Relaxed structures: amorphous Hf57Si34Al9 oxide

A learned potential made each cell by melting and quenching, and DFT then relaxed it at 0 K.

A cell of the glass, with its volume free (Al4Hf19O66Si11), relaxed in r2SCAN+rVV10:
100
Lattice="10.83 0 0 0 10.83 0 0 0 10.83" pbc="T T T"
Hf 4.544 7.108 0.084
O 1.162 2.075 0.26
O 8.605 1.764 0.368
O 4.428 0.04 0.452
O 9.27 5.847 0.545
O 6.6 7.825 0.793
O 3.115 4.239 0.863
Si 10.586 5.095 1.023
Hf 6.248 9.894 0.97
Hf 4.82 2.009 1.199
Hf 8.613 7.708 1.158
O 1.634 8.26 1.216
O 8.283 9.752 1.492
O 10.36 3.621 1.629
O 4.392 8.642 1.607
Hf 2.889 10.052 1.618
Si 9.037 2.56 1.679
O 3.057 1.357 1.923
O 0.687 5.967 2
O 4.436 6.173 2.038
O 6.212 0.867 2.116
Hf 1.193 2.154 2.241
O 7.892 3.417 2.357
Si 0.809 7.533 2.41
Al 3.68 4.592 2.541
O 1.042 10.792 2.502
O 9.934 1.504 2.568
O 5.082 3.44 2.634
O 10.148 8.168 2.615
Hf 9.723 10.292 2.817
O 7.555 6.892 2.928
Hf 5.643 7.559 2.961
O 2.115 3.727 3.121
O 6.177 9.432 3.135
Al 6.631 3.349 3.513
O 1.708 7.7 3.709
O 3.068 9.998 3.719
Al 6.769 0.122 3.839
Si 1.724 10.777 4.084
O 9.588 5.461 4.215
O 8.454 10.55 4.154
O 3.742 5.013 4.349
O 1.808 1.535 4.36
O 6.821 1.867 4.424
Al 8.003 6.093 4.414
O 6.74 4.785 4.616
O 0.274 10.104 4.615
O 4.918 7.338 4.87
Hf 2.785 6.739 4.969
Hf 2.147 3.515 5.193
O 1.23 5.524 5.299
O 0.125 3.415 5.368
Si 10.507 4.97 5.428
O 6.216 10.415 5.598
O 7.782 7.333 5.68
O 4.897 2.856 5.978
Hf 5.155 4.904 5.999
Si 0.187 10.281 6.26
Hf 6.416 1.45 6.379
Hf 6.061 8.512 6.421
O 1.858 10.188 6.408
O 10.567 0.975 6.51
O 2.644 7.628 6.644
O 3.295 4.58 6.692
O 9.746 5.536 6.767
O 10.21 9.084 6.907
O 2.068 2.298 6.986
O 5.637 6.538 7.285
Si 2.733 9.087 7.272
Hf 8.969 7.591 7.393
O 4.324 9.474 7.364
Si 0.514 1.978 7.543
O 7.804 1.693 7.696
O 7.391 8.737 7.799
O 5.11 1.219 7.87
O 5.905 4.18 7.868
Hf 3.827 2.87 7.971
O 10.711 3.348 8.065
Si 6.356 5.643 8.515
O 7.932 6.1 8.497
O 2.03 9.049 8.697
O 0.61 0.939 8.799
Hf 9.785 4.908 8.821
O 10.568 6.917 8.778
O 2.814 4.032 9.168
Hf 4.699 10.622 9.24
O 3.12 1.249 9.345
Hf 7.412 2.09 9.61
O 8.362 3.82 9.561
O 5.631 5.821 9.924
O 4.75 8.713 9.85
O 6.59 0.016 9.983
Si 1.639 0.962 10.033
Hf 0.921 8.088 10.012
O 5.559 2.573 10.288
O 2.602 6.501 10.295
Si 2.345 4.857 10.419
O 0.643 4.852 10.467
O 9.983 8.476 10.75
O 1.713 10.348 10.773

A cell of the glass, with its volume free (Al2Hf20O67Si12), relaxed in r2SCAN+rVV10:
101
Lattice="10.8847 0 0 0 10.8847 0 0 0 10.8847" pbc="T T T"
Hf 9.731 7.111 0.223
O 7.757 0.083 0.284
Al 6.095 4.251 0.349
O 9.246 2.569 0.578
O 4.724 3.223 0.706
O 5.979 9.164 0.844
O 0.258 0.632 0.952
O 5.363 5.791 0.991
O 2.887 9.312 1.037
Hf 4.432 8.035 1.143
O 2.806 6.702 1.162
O 8.08 7.182 1.296
O 10.315 9.037 1.281
Si 6.583 10.594 1.323
O 0.064 6.286 1.516
O 5.313 0.701 1.555
O 7.424 4.333 1.585
Hf 3.442 4.813 1.682
Hf 1.296 8.071 1.738
O 2.576 2.791 1.757
Si 8.679 3.287 1.912
Si 10.681 10.446 2.064
Hf 6.863 6.296 2.519
Hf 4.262 1.979 2.599
O 9.889 4.014 2.649
O 7.248 10.501 2.818
O 7.931 2.194 2.863
O 4.982 7.242 2.913
O 1.03 9.861 2.99
O 9.729 0.341 3.08
O 4.576 3.974 3.127
O 2.233 5.388 3.274
Si 8.216 0.716 3.479
Hf 0.044 5.449 3.537
O 0.625 7.444 3.594
O 9.047 6.354 3.849
O 3.082 0.896 4.025
O 7.048 7.928 3.995
O 5.321 2.001 4.373
O 6.796 5.257 4.354
Si 8.552 7.759 4.559
O 9.585 8.972 4.591
Si 2.653 6.175 4.7
O 2.814 7.846 4.779
Hf 5.001 7.983 4.848
O 4.91 9.868 4.847
Hf 0.698 8.954 4.898
Hf 5.403 3.991 4.986
O 8.058 0.734 5.082
O 4.147 5.736 5.124
O 1.562 2.726 5.231
Al 4.698 0.624 5.29
Si 2.127 1.233 5.328
O 10.157 4.419 5.311
O 1.297 5.74 5.454
O 0.981 0.071 5.728
O 7.347 3.171 5.692
Hf 8.36 4.965 5.726
O 8.34 7.147 6.09
Si 7.411 1.633 6.28
O 3.358 1.056 6.474
O 5.923 0.974 6.639
O 0.075 8.031 6.631
Hf 0.88 4.021 6.652
O 5.569 7.658 6.703
O 5.311 4.035 6.965
O 2.711 4.252 7.225
O 8.345 1.553 7.576
O 0.208 2.437 7.559
O 9.151 10.06 7.639
Hf 10.664 0.556 7.692
O 8.505 4.942 7.671
Hf 8.53 8.223 7.783
Si 4.111 4.306 7.983
Si 0.58 7.44 8.045
O 2.1 8.005 8.308
Hf 4.501 0.951 8.352
O 0.873 5.858 8.379
O 4.263 9.773 8.468
Hf 5.421 7.98 8.57
O 4.205 5.774 8.72
O 7.002 9.295 8.685
O 1.126 10.464 8.685
O 3.971 2.94 8.928
O 7.255 6.861 8.892
O 10.062 7.758 8.98
Si 7.899 5.317 9.126
Hf 7.822 0.259 9.169
O 6.123 1.168 9.317
O 9.794 0.876 9.581
O 6.751 4.339 9.659
Hf 2.551 9.585 9.711
Hf 2.467 6.371 9.781
O 3.204 0.676 9.983
O 3.986 7.83 10.05
O 9.1 5.492 10.19
O 0.811 2.57 10.277
Hf 2.74 2.558 10.607
O 1.143 7.868 10.56
O 2.59 4.605 10.666
Si 10.459 1.711 10.81

A cell of the glass, with its volume free (Al2Hf19O65Si12), relaxed in r2SCAN+rVV10:
98
Lattice="10.6904 0 0 0 10.6904 0 0 0 10.6904" pbc="T T T"
Si 9.205 7.152 0.142
Si 8.293 4.254 0.337
O 7.826 7.999 0.451
O 4.107 1.634 0.608
O 1.179 1.772 0.747
O 8.948 5.677 0.832
O 3.614 4.744 0.927
O 10.437 7.631 1.023
O 4.325 9.505 1.004
O 9.3 10.233 1.15
Hf 5.627 0.581 1.39
O 2.392 7.69 1.62
O 8.563 3.482 1.742
O 5.509 7.312 1.653
Al 8.121 9.159 1.791
Hf 0.052 0.433 2.043
Si 3.087 9.071 1.978
O 2.039 10.338 1.977
Hf 2.812 1.684 2.069
Al 0.92 6.919 2.111
O 6.67 1.976 2.218
Si 3.16 4.885 2.435
O 1.575 5.303 2.644
O 6.737 9.913 2.625
Si 8.001 2.481 2.927
O 6.888 5.452 2.903
Si 5.634 6.484 2.999
O 4.383 0.719 3.107
O 9.222 1.403 3.147
O 3.066 3.408 3.117
O 8.314 8.087 3.222
O 1.093 1.826 3.287
O 4.128 5.829 3.352
Hf 8.742 6.07 3.412
O 3.669 8.973 3.504
O 10.654 7.13 3.609
O 10.615 10.064 3.798
O 9.975 4.578 4.059
Hf 1.039 3.592 4.16
Si 4.069 10.326 4.287
O 5.958 7.312 4.371
O 7.732 2.993 4.456
Hf 7.175 9.176 4.588
O 2.838 0.361 5.021
Hf 9.707 0.667 5.116
Hf 0.218 8.439 5.124
O 7.629 0.509 5.159
O 8.27 6.004 5.339
O 5.262 9.948 5.318
O 2.041 7.774 5.356
O 10.482 2.526 5.462
O 2.239 4.248 5.605
O 9.014 9.283 5.679
O 4.686 4.895 5.906
Hf 3.157 6.256 5.868
Hf 9.095 4.082 5.986
Hf 6.747 2.036 6.233
Hf 6.335 6.007 6.189
O 4.818 2.183 6.329
O 0.627 10.434 6.26
O 6.929 8.206 6.42
Si 2.141 0.281 6.465
O 7.078 4.061 6.561
O 4.611 7.307 6.755
O 10.338 7.537 6.861
Hf 3.552 3.457 7.076
O 2.267 1.665 7.289
O 8.609 2.283 7.269
O 10.295 4.847 7.309
Hf 5.253 9.139 7.332
O 3.074 9.836 7.256
Hf 8.583 8.268 7.627
O 2.537 5.679 7.694
O 6.341 0.309 7.752
O 6.965 6.108 8.146
Hf 0.562 6.301 8.314
O 8.758 9.979 8.521
O 4.902 4.32 8.554
O 1.635 8.029 8.69
O 6.678 8.712 8.786
Si 2.634 9.229 8.784
O 10.512 1.666 8.899
Si 9.024 2.241 8.875
O 2.692 3.358 9.06
O 4.187 8.852 9.145
Si 7.308 10.579 9.069
Si 6.027 5.306 9.201
O 9.446 7.09 9.235
Hf 1.646 1.7 9.475
O 7.847 1.394 9.583
O 2.121 10.497 9.595
Hf 3.153 5.195 9.749
O 9.085 3.626 9.762
O 4.98 6.425 9.841
O 1.274 5.639 10.066
O 6.813 4.59 10.439
O 6.515 10.284 10.537
Hf 5.617 8.27 10.602

A cell of the glass, with its volume free (Al4Hf19O66Si11), relaxed in r2SCAN+rVV10:
100
Lattice="10.9011 0 0 0 10.9011 0 0 0 10.9011" pbc="T T T"
O 5.754 8.437 0.237
Si 10.484 4.149 0.279
O 6.287 0.041 0.812
O 3.405 10.312 0.904
Al 6.586 7.129 1.032
O 0.605 5.108 1.051
O 9.43 3.437 1.298
Hf 4.643 0.965 1.372
O 2.875 2.2 1.39
O 1.016 9.827 1.4
O 8.795 9.75 1.536
Al 4.71 4.51 1.579
O 5.834 5.784 1.914
O 5.299 2.876 2.238
O 3.131 4.692 2.327
O 2.76 7.696 2.333
O 0.37 1.982 2.407
Hf 1.58 6.165 2.425
O 7.291 7.709 2.545
Hf 10.582 10.758 2.58
Si 9.79 2.665 2.715
Hf 2.641 9.592 2.767
Al 7.959 9.233 2.989
O 4.194 0.018 3.225
O 8.958 1.313 3.155
Hf 2.173 3.024 3.167
O 0.063 7.143 3.193
O 9.532 9.454 3.836
O 1.182 10.483 3.794
Si 5.39 2.95 3.925
O 9.857 3.63 3.992
O 1.403 4.827 4.022
Hf 6.55 6.288 3.981
O 6.967 10.232 4.041
O 6.114 4.322 4.218
O 5.08 7.579 4.177
O 3.799 2.792 4.395
O 6.179 1.652 4.495
O 8.313 6.796 4.781
Hf 10.041 7.643 4.813
O 1.304 2.285 4.895
Hf 5.17 10.692 4.977
O 3.096 9.21 5.115
Hf 8.034 0.748 5.185
Si 1.611 5.49 5.521
O 3.03 6.186 5.574
O 10.125 0.807 5.699
Hf 10.437 2.943 5.796
O 0.374 6.449 5.832
Hf 4.415 7.535 5.991
O 8.393 2.567 6.107
O 5.951 6.125 6.119
O 0.321 9.14 6.067
O 5.582 9.195 6.238
O 8.649 9.823 6.241
Si 1.971 9.436 6.298
O 4.252 0.92 6.361
Hf 2.472 1.912 6.51
O 1.561 4.239 6.564
Si 10.164 10.33 6.595
O 1.875 0.029 6.844
O 6.745 0.401 6.807
O 9.883 4.349 7.175
O 2.535 8.261 7.355
O 0.654 2.315 7.676
Si 6.167 6.086 7.743
Hf 7.062 9.285 7.665
Hf 8.071 3.456 7.899
O 8.494 7.93 7.914
O 5.831 7.626 8.108
Hf 5.185 1.234 8.219
O 6.266 2.79 8.194
O 7.549 5.416 8.241
O 10.292 10.582 8.154
O 3.397 2.27 8.26
O 4.886 5.225 8.292
Hf 0.554 4.49 8.427
O 0.781 6.547 8.633
Si 1.997 7.63 8.847
O 9.047 2.33 9.127
O 5.661 10.272 9.085
O 2.461 4.39 9.198
Hf 10.682 1.245 9.295
Hf 9.063 6.846 9.44
Si 3.795 5.296 9.46
O 3.246 6.816 9.534
O 1.71 8.917 9.701
O 9.883 4.947 9.876
O 7.842 9.74 9.936
O 1.725 0.826 10.019
Hf 2.791 2.544 10.231
O 4.558 1.567 10.321
O 0.539 3.114 10.28
O 9.951 8.315 10.449
Si 6.277 9.82 10.56
O 7.713 6.61 10.745
O 4.306 4.471 10.768
Al 1.932 10.168 10.829
O 10.091 0.141 10.873
Si 9.221 9.669 10.876

A cell of the glass, with its volume free (Al2Hf20O67Si12), relaxed in r2SCAN+rVV10:
101
Lattice="11.035 0 0 0 11.035 0 0 0 11.035" pbc="T T T"
O 9.89 6.334 0.013
O 10.224 9.506 0.146
O 7.676 9.692 0.146
Si 0.431 6.476 0.32
O 6.989 6.909 0.353
Hf 3.215 4.582 0.508
O 1.321 5.147 0.512
Si 6.182 9.547 0.735
O 9.474 1.08 0.88
O 3.779 6.534 0.925
Si 10.736 2.108 1.025
O 3.123 9.303 1.117
Hf 4.663 1.747 1.171
O 5.528 10.912 1.297
O 2.763 2.757 1.381
O 4.837 3.964 1.645
Hf 9.049 10.368 1.575
O 10.174 3.478 1.664
O 0.703 7.455 1.659
O 9.014 8.112 1.791
O 6.199 8.659 2.123
O 0.62 1.434 2.237
Hf 2.756 7.827 2.198
Hf 7.434 6.925 2.38
O 6.48 2.231 2.531
O 7.78 4.907 2.725
O 3.709 0.506 2.869
O 7.501 10.788 2.865
Hf 2.083 2.734 3.274
Hf 5.838 4.061 3.33
O 2.04 4.742 3.35
O 10.176 10.196 3.257
Hf 10.549 8.099 3.411
Hf 9.515 4.07 3.498
O 1.752 9.537 3.495
Hf 5.368 10.155 3.524
Si 7.266 1.217 3.556
O 10.606 5.823 3.628
O 5.792 6.096 3.65
O 4.183 8.198 3.571
O 8.745 1.853 3.889
Si 2.658 10.828 3.889
O 1.639 7.184 4.032
O 4.022 3.066 4.071
O 8.609 7.64 4.107
Hf 10.677 1 4.2
O 0.158 2.988 4.21
Si 1.087 5.661 4.26
O 1.733 1.003 4.458
O 6.118 0.757 4.609
O 6.298 8.998 4.889
O 3.675 10.124 4.965
Hf 5.177 7.319 5.104
O 0.029 8.594 5.336
O 6.249 3.587 5.351
O 8.925 4.203 5.399
Al 7.864 8.42 5.487
Hf 2.169 8.576 5.609
O 0.988 5.45 5.842
Hf 4.444 2.839 6.086
O 3.565 7.281 6.133
O 10.53 0.669 6.184
O 6.975 7.093 6.313
O 8.761 9.475 6.448
O 3.615 1.185 6.516
O 2.995 4.011 6.542
O 1.651 10.351 6.63
Hf 7.747 3.673 6.804
Hf 10.573 9.604 7.038
Si 1.627 4.643 7.111
Si 2.721 0.246 7.46
O 1.351 8.067 7.511
O 0.55 3.555 7.593
O 8.809 2.358 7.778
Hf 10.668 1.825 7.86
Si 7.053 6.639 7.9
O 5.413 3.249 7.953
O 7.777 5.211 7.968
O 2.039 5.653 8.312
O 3.725 10.4 8.338
O 1.79 1.247 8.4
O 5.521 6.585 8.362
O 10.424 0.026 8.789
Si 1.95 7.21 8.754
O 7.783 7.685 8.858
O 10.165 8.665 8.889
O 3.359 7.754 9.414
Si 4.852 3.38 9.466
O 3.186 3.25 9.782
Si 10.902 9.846 9.774
O 1.433 9.942 9.901
Al 2.142 1.813 10.059
O 1.009 7.266 10.071
O 4.843 4.884 10.173
Hf 3.362 9.839 10.226
Hf 5.128 6.91 10.259
O 5.52 2.355 10.523
Hf 8.803 7.902 10.525
O 0.515 2.137 10.636
O 5.293 8.971 10.556
O 3.335 0.766 10.856
